Relaxed surfaces of Sr3Ta5O15 (P4/mbm)

Miller indices refer to the conventional cell with roughly a = 12.6 Å, c = 4.0 Å. A slab's termination, or an adsorbate's site, needn't be the most stable one. Unless it was free, the lattice is the bulk crystal's, which may come from another functional.

A (100) slab (30 O, 6 Sr and 10 Ta atoms), relaxed in RPBE with the first 23 atoms held:
46
Lattice="3.9987 0 0 0 12.674 0 0 0 27.8009" pbc="T T F"
O 0 2.604 11.004
Ta 1.999 2.66 11.017
O 1.999 10.941 11.229
O 1.999 8.343 11.938
Sr 0 0 12.031
O 0 6.337 12.031
Ta 1.999 6.337 12.031
O 1.999 4.331 12.125
O 1.999 1.733 12.834
Ta 1.999 10.014 13.045
O 0 10.07 13.059
O 1.999 11.871 13.764
O 1.999 6.243 14.037
Sr 0 4.275 14.093
O 0 1.028 14.635
Ta 1.999 1.014 14.691
O 1.999 9.226 14.92
O 1.999 2.889 15.48
Ta 1.999 7.351 15.709
O 0 7.365 15.764
Sr 0 10.612 16.307
O 1.999 12.58 16.363
O 1.999 5.534 16.636
O 1.999 12.573 7.721
Sr 0 1.305 8.308
O 0 5.041 8.519
Ta 1.999 4.904 8.825
O 1.999 9.607 8.761
O 1.999 2.986 8.86
Ta 1.999 11.425 9.224
O 0 11.614 9.463
Sr 0 8.502 9.867
O 1.999 6.502 9.992
O 1.999 0.791 10.347
O 1.999 8.608 17.407
O 0 3.745 17.496
Ta 1.999 3.832 17.633
O 0 12.577 18.127
Ta 1.999 0.162 18.286
O 1.999 1.972 18.636
O 0 9.306 19.095
O 1.999 4.779 19.246
Ta 1.999 9.238 19.203
O 1.999 11.229 19.412
Sr 0 6.222 19.522
O 1.999 7.735 20.294

A (100) slab (30 O, 6 Sr and 10 Ta atoms), relaxed in RPBE with the first 33 atoms held:
46
Lattice="3.9987 0 0 0 12.674 0 0 0 27.8009" pbc="T T F"
O 1.999 7.735 6.257
Sr 0 6.222 7.029
O 1.999 11.229 7.139
O 1.999 4.779 7.304
Ta 1.999 9.238 7.348
O 0 9.306 7.456
O 1.999 1.972 7.915
Ta 1.999 0.162 8.265
O 0 12.577 8.424
Ta 1.999 3.832 8.918
O 0 3.745 9.055
O 1.999 8.608 9.144
O 1.999 5.534 9.915
Sr 0 10.612 10.244
O 1.999 12.58 10.188
O 0 7.365 10.787
Ta 1.999 7.351 10.842
O 1.999 2.889 11.071
O 1.999 9.226 11.631
O 0 1.028 11.916
Ta 1.999 1.014 11.86
Sr 0 4.275 12.458
O 1.999 6.243 12.514
O 1.999 11.871 12.787
Ta 1.999 10.014 13.506
O 0 10.07 13.492
O 1.999 1.733 13.717
O 1.999 4.331 14.426
Sr 0 0 14.52
O 0 6.337 14.52
Ta 1.999 6.337 14.52
O 1.999 8.343 14.613
O 1.999 10.941 15.322
O 0 2.66 15.686
Ta 1.999 2.692 15.699
O 1.999 0.806 16.269
O 1.999 6.485 16.563
Sr 0 8.463 16.682
O 0 11.59 17.1
Ta 1.999 11.391 17.337
Ta 1.999 4.899 17.75
O 1.999 2.967 17.828
O 1.999 9.572 17.784
O 0 5.049 18.066
Sr 0 1.249 18.309
O 1.999 12.506 18.865

A (100) slab with C added as an adsorbate (1 C, 60 O, 12 Sr and 20 Ta atoms), relaxed in RPBE with the first 66 atoms held:
93
Lattice="7.9975 0 0 0 12.674 0 0 0 27.8009" pbc="T T F"
O 1.999 7.735 6.257
O 5.998 7.735 6.257
Sr 0 6.222 7.029
Sr 3.999 6.222 7.029
O 1.999 11.229 7.139
O 5.998 11.229 7.139
O 1.999 4.779 7.304
O 5.998 4.779 7.304
Ta 1.999 9.238 7.348
Ta 5.998 9.238 7.348
O 0 9.306 7.456
O 3.999 9.306 7.456
O 1.999 1.972 7.915
O 5.998 1.972 7.915
Ta 1.999 0.162 8.265
Ta 5.998 0.162 8.265
O 0 12.577 8.424
O 3.999 12.577 8.424
Ta 1.999 3.832 8.918
Ta 5.998 3.832 8.918
O 0 3.745 9.055
O 3.999 3.745 9.055
O 1.999 8.608 9.144
O 5.998 8.608 9.144
O 1.999 5.534 9.915
O 5.998 5.534 9.915
Sr 0 10.612 10.244
Sr 3.999 10.612 10.244
O 1.999 12.58 10.188
O 5.998 12.58 10.188
O 0 7.365 10.787
Ta 1.999 7.351 10.842
O 3.999 7.365 10.787
Ta 5.998 7.351 10.842
O 1.999 2.889 11.071
O 5.998 2.889 11.071
O 1.999 9.226 11.631
O 5.998 9.226 11.631
O 0 1.028 11.916
Ta 1.999 1.014 11.86
O 3.999 1.028 11.916
Ta 5.998 1.014 11.86
Sr 0 4.275 12.458
Sr 3.999 4.275 12.458
O 1.999 6.243 12.514
O 5.998 6.243 12.514
O 1.999 11.871 12.787
O 5.998 11.871 12.787
Ta 1.999 10.014 13.506
Ta 5.998 10.014 13.506
O 0 10.07 13.492
O 3.999 10.07 13.492
O 1.999 1.733 13.717
O 5.998 1.733 13.717
O 1.999 4.331 14.426
O 5.998 4.331 14.426
Sr 0 0 14.52
Sr 3.999 0 14.52
O 0 6.337 14.52
Ta 1.999 6.337 14.52
O 3.999 6.337 14.52
Ta 5.998 6.337 14.52
O 1.999 8.343 14.613
O 5.998 8.343 14.613
O 1.999 10.941 15.322
O 5.998 10.941 15.322
Ta 1.997 2.628 15.5
Ta 6.009 2.612 15.475
O 7.994 2.643 15.543
O 4.008 2.548 15.586
O 1.919 0.853 16.306
O 6.066 0.868 16.32
Sr 7.989 8.832 16.299
O 1.983 6.423 16.584
O 6.053 6.406 16.686
Sr 3.921 8.181 16.988
O 7.985 11.544 17.11
O 3.988 11.738 17.067
Ta 2.014 11.417 17.325
Ta 5.952 11.401 17.332
O 2.041 3.432 17.428
O 6.034 3.458 17.527
O 2.039 9.619 17.805
O 5.91 9.606 17.805
Ta 2.032 5.235 18.101
Ta 6.18 5.225 18.147
Sr 7.982 1.257 18.176
Sr 3.97 1.358 18.185
O 0.028 5.351 18.716
O 1.991 12.618 18.813
O 5.981 12.609 18.814
C 3.775 5.548 18.882
O 4.976 5.695 19.612

A (100) slab (60 O, 12 Sr and 20 Ta atoms), relaxed in RPBE with the first 66 atoms held:
92
Lattice="7.9975 0 0 0 12.674 0 0 0 27.8009" pbc="T T F"
O 1.999 7.735 6.257
O 5.998 7.735 6.257
Sr 0 6.222 7.029
Sr 3.999 6.222 7.029
O 1.999 11.229 7.139
O 5.998 11.229 7.139
O 1.999 4.779 7.304
O 5.998 4.779 7.304
Ta 1.999 9.238 7.348
Ta 5.998 9.238 7.348
O 0 9.306 7.456
O 3.999 9.306 7.456
O 1.999 1.972 7.915
O 5.998 1.972 7.915
Ta 1.999 0.162 8.265
Ta 5.998 0.162 8.265
O 0 12.577 8.424
O 3.999 12.577 8.424
Ta 1.999 3.832 8.918
Ta 5.998 3.832 8.918
O 0 3.745 9.055
O 3.999 3.745 9.055
O 1.999 8.608 9.144
O 5.998 8.608 9.144
O 1.999 5.534 9.915
O 5.998 5.534 9.915
Sr 0 10.612 10.244
Sr 3.999 10.612 10.244
O 1.999 12.58 10.188
O 5.998 12.58 10.188
O 0 7.365 10.787
Ta 1.999 7.351 10.842
O 3.999 7.365 10.787
Ta 5.998 7.351 10.842
O 1.999 2.889 11.071
O 5.998 2.889 11.071
O 1.999 9.226 11.631
O 5.998 9.226 11.631
O 0 1.028 11.916
Ta 1.999 1.014 11.86
O 3.999 1.028 11.916
Ta 5.998 1.014 11.86
Sr 0 4.275 12.458
Sr 3.999 4.275 12.458
O 1.999 6.243 12.514
O 5.998 6.243 12.514
O 1.999 11.871 12.787
O 5.998 11.871 12.787
Ta 1.999 10.014 13.506
Ta 5.998 10.014 13.506
O 0 10.07 13.492
O 3.999 10.07 13.492
O 1.999 1.733 13.717
O 5.998 1.733 13.717
O 1.999 4.331 14.426
O 5.998 4.331 14.426
Sr 0 0 14.52
Sr 3.999 0 14.52
O 0 6.337 14.52
Ta 1.999 6.337 14.52
O 3.999 6.337 14.52
Ta 5.998 6.337 14.52
O 1.999 8.343 14.613
O 5.998 8.343 14.613
O 1.999 10.941 15.322
O 5.998 10.941 15.322
Ta 1.991 2.614 15.48
Ta 6.004 2.617 15.491
O 7.996 2.586 15.53
O 3.993 2.585 15.595
O 6.027 0.849 16.304
O 1.967 0.85 16.305
Sr 0.003 8.841 16.337
O 5.975 6.452 16.631
O 2.033 6.478 16.674
Sr 4.012 8.425 16.727
O 0.001 11.597 17.1
O 4.001 11.71 17.082
Ta 2.023 11.445 17.333
Ta 5.98 11.446 17.332
O 1.97 3.391 17.539
O 6.019 3.408 17.48
O 2.044 9.643 17.789
O 5.964 9.642 17.787
Ta 1.483 5.165 17.907
Ta 6.31 5.213 18.059
Sr 0.003 1.293 18.202
Sr 4.004 1.371 18.218
O 2.004 12.636 18.824
O 5.998 12.637 18.823
O 0.017 5.457 19.068
O 5.079 5.544 19.275
